Relaxed structures: Fd-3m MgCu2(100) on Fm-3m SrF2(111)

3 cells of MgCu2(100) on 5 of SrF2(111), with [001] along [1-21]; the film is strained by +1.9% and −1.9% in the plane and +0.2% along its normal. The learned potential PET-MAD placed the film on the substrate, for up to three pairs of terminations. DFT then relaxed up to 6 Å on each side of the interface, with the rest of the substrate held and the rest of the film rigid, and the same atoms of each slab alone.

The interface (42 Cu, 60 F, 21 Mg and 30 Sr atoms), relaxed in r2SCAN+rVV10:
153
Lattice="0 7.0715 0 -10.2068 -3.5358 0 0 0 44.8" pbc="T T F"
F -10.202 -3.534 6.844
F -8.161 0.002 6.844
F -4.078 0.002 6.844
F -6.12 3.538 6.844
F -2.037 3.538 6.844
Sr -8.164 -2.358 7.66
Sr -10.205 1.178 7.66
Sr -6.122 1.178 7.66
Sr -2.039 1.178 7.66
Sr -4.081 4.714 7.66
F -10.203 -1.179 8.498
F -6.12 -1.179 8.498
F -8.162 2.357 8.498
F -4.079 2.357 8.498
F -2.038 5.893 8.498
F -8.164 -2.356 10.136
F -10.205 1.18 10.136
F -6.123 1.18 10.136
F -2.04 1.18 10.136
F -4.081 4.716 10.136
Sr -6.126 -1.178 10.976
Sr -8.168 2.357 10.976
Sr -4.085 2.357 10.976
Sr -0.002 2.357 10.976
Sr -2.043 5.893 10.976
F -8.165 0 11.813
F -4.083 0 11.813
F 0 0 11.813
F -6.124 3.536 11.813
F -2.041 3.536 11.813
F -6.124 -1.179 13.479
F -8.165 2.357 13.479
F -4.083 2.357 13.479
F 0 2.357 13.479
F -2.041 5.893 13.479
Sr -8.165 0 14.313
Sr -4.083 0 14.313
Sr 0 0 14.313
Sr -6.124 3.536 14.313
Sr -2.041 3.536 14.313
F -8.165 -2.357 15.146
F -6.124 1.179 15.146
F -2.041 1.179 15.146
F -4.083 4.714 15.146
F 0 4.714 15.146
F -8.165 0 16.813
F -4.083 0 16.813
F 0 0 16.813
F -6.124 3.536 16.813
F -2.041 3.536 16.813
Sr -8.165 -2.357 17.646
Sr -6.124 1.179 17.646
Sr -2.041 1.179 17.646
Sr -4.083 4.714 17.646
Sr 0 4.714 17.646
F -6.124 -1.179 18.48
F -8.165 2.357 18.48
F -4.083 2.357 18.48
F 0 2.357 18.48
F -2.041 5.893 18.48
F -8.165 -2.357 20.146
F -6.124 1.179 20.146
F -2.041 1.179 20.146
F -4.083 4.714 20.146
F 0 4.714 20.146
Sr -6.124 -1.166 20.922
Sr -0.003 2.349 20.998
Sr -8.201 2.356 20.974
Sr -4.048 2.359 20.977
Sr -2.032 5.89 21.007
F -6.124 3.485 21.673
F -8.194 0.003 21.811
F -4.051 0.01 21.831
F -0.055 0.027 21.88
F -1.977 3.562 21.869
F -6.13 -1.314 23.283
F -8.298 2.453 23.454
F -3.942 2.516 23.468
F -10.19 -1.205 23.578
F -2.055 5.858 23.596
Sr -6.127 3.413 24.076
Sr -8.089 -0.066 24.276
Sr -4.158 -0.076 24.294
F -6.114 1.12 24.398
Sr -1.969 3.567 24.437
Sr 0 0.054 24.475
F -10.055 1.188 25.172
F -2.188 1.202 25.164
F -7.686 -2.295 25.334
F -4.909 4.96 25.495
Mg -6.329 -2.079 26.88
Mg -9.706 1.274 27.116
Mg -2.607 1.258 27.101
Cu -8.893 -1.311 27.834
Cu -7.068 0.463 27.798
Cu -5.321 2.104 27.776
Cu -3.484 3.853 27.777
Cu -0.16 0.364 27.895
Cu -1.984 5.7 27.853
Mg -4.497 -0.464 28.669
Mg -7.858 3.053 28.661
Mg -1.094 3.052 28.793
Cu -5.331 3.969 29.406
Cu -7.047 -1.38 29.453
Cu -3.658 2.165 29.539
Cu -8.73 0.411 29.564
Cu -1.931 0.399 29.579
Cu -0.255 5.685 29.587
Mg -9.57 -2.267 30.43
Mg -6.193 1.289 30.401
Mg -2.818 4.838 30.416
Cu -5.35 -1.365 31.237
Cu -7.025 3.932 31.24
Cu -3.654 0.401 31.276
Cu -8.736 2.178 31.277
Cu -1.952 2.176 31.281
Cu -0.235 3.928 31.291
Mg -7.885 -0.485 32.111
Mg -4.502 3.059 32.108
Mg -1.093 6.589 32.136
Cu -5.345 0.403 33.007
Cu -7.046 2.171 33.007
Cu -0.242 2.171 33.007
Cu -8.747 3.939 33.007
Cu -1.943 3.939 33.007
Cu -3.644 5.707 33.007
Mg -9.599 1.286 33.845
Mg -2.794 1.286 33.845
Mg -6.197 4.822 33.845
Cu -8.75 -1.364 34.724
Cu -7.045 0.406 34.724
Cu -0.24 0.406 34.724
Cu -5.348 2.172 34.724
Cu -3.642 3.941 34.724
Cu -1.945 5.708 34.724
Mg -4.496 -0.481 35.563
Mg -7.898 3.055 35.563
Mg -1.094 3.055 35.563
Cu -7.053 -1.362 36.429
Cu -8.744 0.404 36.429
Cu -1.939 0.404 36.429
Cu -3.651 2.174 36.429
Cu -5.341 3.94 36.429
Cu -0.249 5.71 36.429
Mg -9.6 -2.243 37.374
Mg -6.198 1.292 37.374
Mg -2.795 4.828 37.374
Cu -5.308 -1.334 38.037
Cu -3.682 0.379 38.038
Cu -8.71 2.202 38.037
Cu -1.906 2.202 38.037
Cu -7.084 3.915 38.038
Cu -0.28 3.915 38.038

The strained slab of Fd-3m MgCu2(100) alone (42 Cu and 21 Mg atoms), relaxed in r2SCAN+rVV10:
63
Lattice="0 7.0715 0 -10.2068 -3.5358 0 0 0 24" pbc="T T F"
Mg -9.58 1.285 6.494
Mg -2.777 1.284 6.494
Mg -6.174 4.82 6.495
Cu -8.765 -1.371 7.281
Cu -6.99 0.405 7.282
Cu -0.186 0.405 7.282
Cu -5.364 2.165 7.281
Cu -3.589 3.941 7.281
Cu -1.962 5.701 7.282
Mg -4.476 -0.483 8.155
Mg -7.878 3.053 8.152
Mg -1.074 3.052 8.152
Cu -7.035 -1.373 8.982
Cu -8.721 0.407 8.982
Cu -1.917 0.407 8.983
Cu -3.633 2.163 8.983
Cu -5.319 3.943 8.983
Cu -0.231 5.698 8.982
Mg -9.579 -2.25 9.86
Mg -6.177 1.285 9.86
Mg -2.774 4.82 9.86
Cu -5.329 -1.365 10.712
Cu -3.623 0.399 10.712
Cu -8.732 2.171 10.712
Cu -1.927 2.171 10.712
Cu -7.025 3.934 10.711
Cu -0.22 3.934 10.712
Mg -7.878 -0.483 11.574
Mg -4.476 3.053 11.574
Mg -1.073 6.589 11.574
Cu -5.326 0.401 12.446
Cu -7.027 2.169 12.446
Cu -0.223 2.169 12.446
Cu -8.728 3.937 12.446
Cu -1.924 3.937 12.446
Cu -3.625 5.704 12.446
Mg -9.58 1.284 13.284
Mg -2.776 1.284 13.284
Mg -6.178 4.82 13.284
Cu -8.731 -1.366 14.163
Cu -7.026 0.403 14.163
Cu -0.221 0.403 14.163
Cu -5.329 2.17 14.163
Cu -3.624 3.939 14.163
Cu -1.926 5.706 14.163
Mg -4.477 -0.483 15.002
Mg -7.879 3.053 15.002
Mg -1.075 3.053 15.002
Cu -7.034 -1.364 15.868
Cu -8.725 0.401 15.867
Cu -1.92 0.402 15.867
Cu -3.632 2.172 15.868
Cu -5.323 3.937 15.867
Cu -0.23 5.708 15.868
Mg -9.581 -2.245 16.812
Mg -6.179 1.29 16.812
Mg -2.776 4.826 16.812
Cu -5.289 -1.336 17.476
Cu -3.663 0.377 17.477
Cu -8.691 2.2 17.476
Cu -1.887 2.2 17.476
Cu -7.065 3.913 17.477
Cu -0.261 3.913 17.477

The interface (42 Cu, 60 F, 21 Mg and 30 Sr atoms), relaxed in r2SCAN+rVV10:
153
Lattice="0 7.0715 0 -10.2068 -3.5358 0 0 0 44.8" pbc="T T F"
F -10.202 -3.534 6.788
F -8.161 0.002 6.788
F -4.078 0.002 6.788
F -6.12 3.538 6.788
F -2.037 3.538 6.788
Sr -8.164 -2.358 7.604
Sr -10.205 1.178 7.604
Sr -6.122 1.178 7.604
Sr -2.039 1.178 7.604
Sr -4.081 4.714 7.604
F -10.203 -1.179 8.442
F -6.12 -1.179 8.442
F -8.162 2.357 8.442
F -4.079 2.357 8.442
F -2.038 5.893 8.442
F -8.164 -2.356 10.08
F -10.205 1.18 10.08
F -6.123 1.18 10.08
F -2.04 1.18 10.08
F -4.081 4.716 10.08
Sr -6.126 -1.178 10.92
Sr -8.168 2.357 10.92
Sr -4.085 2.357 10.92
Sr -0.002 2.357 10.92
Sr -2.043 5.893 10.92
F -8.165 0 11.757
F -4.083 0 11.757
F 0 0 11.757
F -6.124 3.536 11.757
F -2.041 3.536 11.757
F -6.124 -1.179 13.423
F -8.165 2.357 13.423
F -4.083 2.357 13.423
F 0 2.357 13.423
F -2.041 5.893 13.423
Sr -8.165 0 14.257
Sr -4.083 0 14.257
Sr 0 0 14.257
Sr -6.124 3.536 14.257
Sr -2.041 3.536 14.257
F -8.165 -2.357 15.09
F -6.124 1.179 15.09
F -2.041 1.179 15.09
F -4.083 4.714 15.09
F 0 4.714 15.09
F -8.165 0 16.757
F -4.083 0 16.757
F 0 0 16.757
F -6.124 3.536 16.757
F -2.041 3.536 16.757
Sr -8.165 -2.357 17.59
Sr -6.124 1.179 17.59
Sr -2.041 1.179 17.59
Sr -4.083 4.714 17.59
Sr 0 4.714 17.59
F -6.124 -1.179 18.424
F -8.165 2.357 18.424
F -4.083 2.357 18.424
F 0 2.357 18.424
F -2.041 5.893 18.424
F -8.165 -2.357 20.09
F -6.124 1.179 20.09
F -2.041 1.179 20.09
F -4.083 4.714 20.09
F 0 4.714 20.09
Sr -10.192 -1.185 20.906
Sr -6.122 -1.171 20.931
Sr -8.16 2.354 20.931
Sr -4.095 2.355 20.912
Sr -2.046 5.899 20.91
F -2.05 3.52 21.697
F -8.145 -0.007 21.776
F -4.089 0.014 21.76
F -10.205 3.515 21.753
F -6.117 3.569 21.776
F -10.182 -1.192 23.352
F -8.098 2.337 23.396
F -4.149 2.355 23.421
F -2.108 5.868 23.38
F -6.057 -1.124 23.467
Sr -2.002 3.496 24.135
Sr -10.198 3.521 24.229
Sr -8.189 0.004 24.285
Sr -4.061 0.017 24.272
Sr -6.11 3.581 24.273
F -8.162 -2.345 24.874
F -2.029 1.176 24.884
F -0.025 4.703 24.885
F -6.278 1.323 25.336
F -3.909 4.628 25.265
Cu -2.357 2.064 27.067
Cu -0.774 3.886 27.138
Cu -7.693 4.051 27.065
Cu -5.881 -1.277 27.18
Cu -9.233 2.243 27.188
Cu -4.132 0.282 27.319
Mg -3.47 4.632 27.274
Mg -6.573 1.437 27.358
Mg -10.113 -2.22 27.915
Cu -9.219 0.417 28.735
Cu -4.135 2.221 28.7
Cu -5.884 3.91 28.666
Cu -0.8 5.708 28.739
Cu -7.569 -1.346 28.796
Cu -2.412 0.444 28.853
Mg -1.661 3.137 29.548
Mg -5.012 -0.495 29.636
Mg -8.351 3.019 29.574
Cu -5.84 2.173 30.431
Cu -4.173 3.971 30.43
Cu -9.273 -1.337 30.476
Cu -7.546 0.421 30.474
Cu -0.707 0.388 30.488
Cu -2.451 5.717 30.487
Mg -6.708 -2.252 31.315
Mg -10.103 1.294 31.304
Mg -3.296 1.315 31.315
Cu -9.251 -3.121 32.196
Cu -4.147 -1.353 32.196
Cu -5.848 0.414 32.196
Cu -7.55 2.182 32.196
Cu -0.745 2.182 32.196
Cu -2.446 3.95 32.196
Mg -8.401 -0.47 33.038
Mg -1.596 -0.47 33.038
Mg -4.998 3.065 33.038
Cu -5.853 -1.354 33.906
Cu -4.144 0.415 33.905
Cu -9.256 2.181 33.906
Cu -2.451 2.181 33.906
Cu -7.546 3.951 33.905
Cu -0.741 3.951 33.905
Mg -10.102 -2.237 34.754
Mg -6.7 1.299 34.754
Mg -3.297 4.834 34.754
Cu -7.558 -1.36 35.633
Cu -9.246 0.417 35.634
Cu -2.442 0.417 35.634
Cu -4.156 2.176 35.633
Cu -5.844 3.953 35.634
Cu -0.753 5.712 35.633
Mg -5.001 -0.472 36.461
Mg -8.404 3.064 36.461
Mg -1.599 3.064 36.461
Cu -9.282 -1.35 37.343
Cu -7.521 0.412 37.34
Cu -0.717 0.411 37.34
Cu -5.88 2.186 37.343
Cu -4.119 3.947 37.34
Cu -2.477 5.722 37.343
Mg -6.704 -2.24 38.107
Mg -10.107 1.296 38.107
Mg -3.302 1.296 38.107

The strained slab of Fd-3m MgCu2(100) alone (42 Cu and 21 Mg atoms), relaxed in r2SCAN+rVV10:
63
Lattice="0 7.0715 0 -10.2068 -3.5358 0 0 0 24" pbc="T T F"
Cu -5.793 -1.321 6.506
Cu -4.162 0.394 6.506
Cu -9.195 2.215 6.506
Cu -2.39 2.215 6.506
Cu -7.564 3.93 6.506
Cu -0.759 3.93 6.506
Mg -10.08 -2.231 7.11
Mg -6.678 1.304 7.11
Mg -3.276 4.84 7.11
Cu -7.535 -1.348 8.118
Cu -9.223 0.42 8.118
Cu -2.419 0.42 8.118
Cu -4.133 2.188 8.118
Cu -5.821 3.956 8.118
Cu -0.73 5.724 8.118
Mg -4.977 -0.464 8.981
Mg -8.379 3.072 8.981
Mg -1.575 3.072 8.981
Cu -9.238 -1.345 9.824
Cu -7.521 0.418 9.825
Cu -0.716 0.418 9.825
Cu -5.835 2.19 9.824
Cu -4.119 3.953 9.825
Cu -2.433 5.726 9.824
Mg -6.678 -2.232 10.689
Mg -10.08 1.304 10.689
Mg -3.276 1.304 10.689
Cu -9.229 -3.116 11.563
Cu -4.126 -1.348 11.563
Cu -5.827 0.42 11.563
Cu -7.528 2.188 11.563
Cu -0.724 2.188 11.563
Cu -2.425 3.956 11.563
Mg -8.379 -0.465 12.406
Mg -1.575 -0.465 12.406
Mg -4.977 3.071 12.406
Cu -5.832 -1.349 13.274
Cu -4.122 0.421 13.273
Cu -9.234 2.187 13.274
Cu -2.43 2.187 13.274
Cu -7.524 3.956 13.273
Cu -0.72 3.956 13.273
Mg -10.081 -2.232 14.122
Mg -6.678 1.304 14.122
Mg -3.276 4.84 14.122
Cu -7.537 -1.354 15
Cu -9.225 0.423 15.002
Cu -2.421 0.423 15.002
Cu -4.134 2.181 15
Cu -5.823 3.958 15.002
Cu -0.732 5.717 15
Mg -4.98 -0.466 15.829
Mg -8.382 3.07 15.829
Mg -1.578 3.07 15.829
Cu -9.26 -1.344 16.711
Cu -7.5 0.417 16.708
Cu -0.696 0.417 16.708
Cu -5.858 2.192 16.711
Cu -4.098 3.953 16.708
Cu -2.456 5.727 16.711
Mg -6.683 -2.235 17.475
Mg -10.085 1.301 17.475
Mg -3.28 1.301 17.475
